Relaxed structures: Im-3m Nb(110) on Fm-3m MgO(100)

9 cells of Nb(110) on 8 of MgO(100), with [1-1-1] along [001]; the film is strained by +3.7% and −2.2% in the plane and −1.0% along its normal. The learned potential PET-MAD placed the film on the substrate, for up to three pairs of terminations. DFT then relaxed up to 6 Å on each side of the interface, with the rest of the substrate held and the rest of the film rigid, and the same atoms of each slab alone.

The interface (Mg72Nb45O72), relaxed in r2SCAN+rVV10:
189
Lattice="5.9181 5.9181 0 -5.9181 5.9181 0 0 0 43.2" pbc="T T F"
O 1.477 1.479 7.319
Mg -0.003 2.959 7.335
Mg 2.956 2.959 7.335
O -1.482 4.438 7.319
O 1.477 4.438 7.319
O 4.436 4.438 7.319
Mg -2.962 5.918 7.335
Mg -0.003 5.918 7.335
Mg 2.956 5.918 7.335
Mg 5.915 5.918 7.335
O -1.482 7.397 7.319
O 1.477 7.398 7.319
O 4.436 7.397 7.319
Mg -0.003 8.877 7.335
Mg 2.956 8.877 7.335
O 1.477 10.357 7.319
Mg 1.477 1.479 9.423
O -0.003 2.958 9.441
O 2.956 2.959 9.441
Mg -1.482 4.439 9.423
Mg 1.477 4.439 9.423
Mg 4.436 4.439 9.423
O -2.962 5.918 9.441
O -0.003 5.918 9.441
O 2.956 5.918 9.441
O 5.915 5.918 9.441
Mg -1.482 7.397 9.423
Mg 1.477 7.397 9.423
Mg 4.436 7.397 9.423
O -0.003 8.877 9.441
O 2.956 8.877 9.441
Mg 1.477 10.357 9.423
O 1.478 1.479 11.535
Mg -0.002 2.959 11.517
Mg 2.957 2.959 11.517
O -1.481 4.438 11.535
O 1.478 4.438 11.535
O 4.437 4.438 11.535
Mg -2.961 5.918 11.517
Mg -0.002 5.918 11.517
Mg 2.957 5.918 11.517
Mg 5.916 5.918 11.517
O -1.481 7.397 11.535
O 1.478 7.397 11.535
O 4.437 7.397 11.535
Mg -0.002 8.877 11.517
Mg 2.957 8.877 11.517
O 1.478 10.356 11.535
O 0 0 13.617
Mg -1.48 1.48 13.617
Mg 1.48 1.48 13.617
O -2.959 2.959 13.617
O 0 2.959 13.617
O 2.959 2.959 13.617
Mg -4.439 4.439 13.617
Mg -1.48 4.439 13.617
Mg 1.479 4.439 13.617
Mg 4.439 4.439 13.617
O -2.959 5.918 13.617
O 0 5.918 13.617
O 2.959 5.918 13.617
Mg -1.48 7.398 13.617
Mg 1.479 7.398 13.617
O 0 8.877 13.617
Mg 0 0 15.71
O -1.48 1.48 15.71
O 1.48 1.48 15.71
Mg -2.959 2.959 15.71
Mg 0 2.959 15.71
Mg 2.959 2.959 15.71
O -4.439 4.439 15.71
O -1.48 4.439 15.71
O 1.479 4.439 15.71
O 4.439 4.439 15.71
Mg -2.959 5.918 15.71
Mg 0 5.918 15.71
Mg 2.959 5.918 15.71
O -1.48 7.398 15.71
O 1.479 7.398 15.71
Mg 0 8.877 15.71
O 0 0 17.802
Mg -1.48 1.48 17.802
Mg 1.48 1.48 17.802
O -2.959 2.959 17.802
O 0 2.959 17.802
O 2.959 2.959 17.802
Mg -4.439 4.439 17.802
Mg -1.48 4.439 17.802
Mg 1.479 4.439 17.802
Mg 4.439 4.439 17.802
O -2.959 5.918 17.802
O 0 5.918 17.802
O 2.959 5.918 17.802
Mg -1.48 7.398 17.802
Mg 1.479 7.398 17.802
O 0 8.877 17.802
Mg 0.001 0.001 19.903
O -1.478 1.478 19.899
Mg 0.001 2.957 19.901
O -4.441 4.441 19.905
O -1.483 4.441 19.901
O 1.483 4.436 19.901
Mg -2.961 5.921 19.906
Mg -0.002 5.92 19.901
Mg 2.961 5.918 19.899
O -4.435 7.396 19.906
O -1.483 7.4 19.905
O 1.478 7.399 19.899
Mg -2.958 8.874 19.906
Mg -0.002 8.876 19.903
Mg 2.957 8.878 19.899
O -1.478 10.354 19.905
Mg -1.481 1.494 21.998
Mg 1.481 1.483 22.016
O 0.005 2.944 21.984
Mg -4.433 4.434 22.002
Mg -1.474 4.445 21.998
Mg 1.474 4.432 21.999
Mg 4.433 4.442 22.002
O -2.975 5.927 22.031
O -0.005 5.932 21.982
O 2.974 5.915 21.988
Mg -1.481 7.394 22.016
Mg 1.48 7.383 21.998
O -2.945 8.868 22.033
O -0.005 8.886 22.013
O 2.944 8.88 21.988
O 0.004 11.828 22.014
O 1.472 4.42 24.033
O -1.474 4.459 24.033
Mg -0.005 0.018 24.077
O -1.491 1.532 24.099
Mg -2.946 2.963 24.082
Mg 0.001 2.981 24.118
Mg -0.001 5.896 24.119
Mg 2.944 5.915 24.081
O 1.491 7.347 24.094
Mg 0.004 8.856 24.078
Mg 2.95 2.963 24.174
O 4.453 4.514 24.175
Mg -2.948 5.915 24.166
O -4.475 7.356 24.173
O -1.444 7.436 24.165
O 1.464 10.281 24.171
Nb 4.61 4.892 26.535
Nb 1.314 9.892 26.538
Nb 0.972 1.133 26.689
Nb -1.817 2.208 26.739
Nb -0.944 7.731 26.707
Nb 1.848 6.65 26.754
Nb 0.023 4.425 26.954
Nb 2.569 3.264 27.123
Nb -2.537 5.574 27.103
Nb -4.968 5.415 29.048
Nb 4.298 6.706 29.011
Nb 1.648 8.066 29.012
Nb 0.303 2.76 29.103
Nb -2.32 4.029 29.121
Nb 2.345 4.829 29.128
Nb -0.281 6.092 29.103
Nb -0.923 9.359 29.052
Nb -2.946 7.379 29.18
Nb 0.671 1.136 31.412
Nb -1.96 2.451 31.412
Nb 2.643 3.109 31.412
Nb 0.013 4.424 31.412
Nb 4.616 5.082 31.412
Nb -2.617 5.739 31.412
Nb 1.986 6.397 31.412
Nb -0.644 7.712 31.412
Nb 1.328 9.684 31.412
Nb 0.344 2.778 33.739
Nb -2.286 4.093 33.739
Nb 2.317 4.75 33.739
Nb -4.916 5.408 33.739
Nb -0.313 6.066 33.739
Nb 4.29 6.723 33.739
Nb -2.944 7.381 33.739
Nb 1.659 8.038 33.739
Nb -0.971 9.353 33.739
Nb 0.673 1.129 35.946
Nb -1.957 2.445 35.946
Nb 2.646 3.102 35.946
Nb 0.016 4.417 35.946
Nb 4.619 5.075 35.946
Nb -2.615 5.732 35.946
Nb 1.988 6.39 35.946
Nb -0.642 7.705 35.946
Nb 1.331 9.678 35.946

The strained slab of Im-3m Nb(110) alone (Nb45), relaxed in r2SCAN+rVV10:
45
Lattice="5.9181 5.9181 0 -5.9181 5.9181 0 0 0 22.4" pbc="T T F"
Nb 0.664 1.134 6.631
Nb -1.966 2.449 6.631
Nb 2.637 3.107 6.631
Nb 0.007 4.422 6.631
Nb 4.61 5.079 6.631
Nb -2.624 5.737 6.631
Nb 1.979 6.395 6.631
Nb -0.651 7.71 6.631
Nb 1.322 9.682 6.631
Nb 0.335 2.78 8.871
Nb -2.295 4.095 8.871
Nb 2.308 4.752 8.871
Nb -4.925 5.41 8.871
Nb -0.322 6.067 8.871
Nb 4.281 6.725 8.871
Nb -2.953 7.383 8.871
Nb 1.65 8.04 8.871
Nb -0.98 9.355 8.871
Nb 0.664 1.137 11.198
Nb -1.966 2.452 11.198
Nb 2.637 3.109 11.198
Nb 0.006 4.425 11.198
Nb 4.609 5.082 11.198
Nb -2.624 5.74 11.198
Nb 1.979 6.397 11.198
Nb -0.651 7.712 11.198
Nb 1.322 9.685 11.198
Nb 0.338 2.778 13.525
Nb -2.293 4.093 13.525
Nb 2.31 4.751 13.525
Nb -4.923 5.409 13.525
Nb -0.32 6.066 13.525
Nb 4.283 6.724 13.525
Nb -2.95 7.381 13.525
Nb 1.653 8.039 13.525
Nb -0.978 9.354 13.525
Nb 0.667 1.13 15.732
Nb -1.964 2.445 15.732
Nb 2.639 3.103 15.732
Nb 0.009 4.418 15.732
Nb 4.612 5.075 15.732
Nb -2.621 5.733 15.732
Nb 1.982 6.391 15.732
Nb -0.649 7.706 15.732
Nb 1.324 9.678 15.732
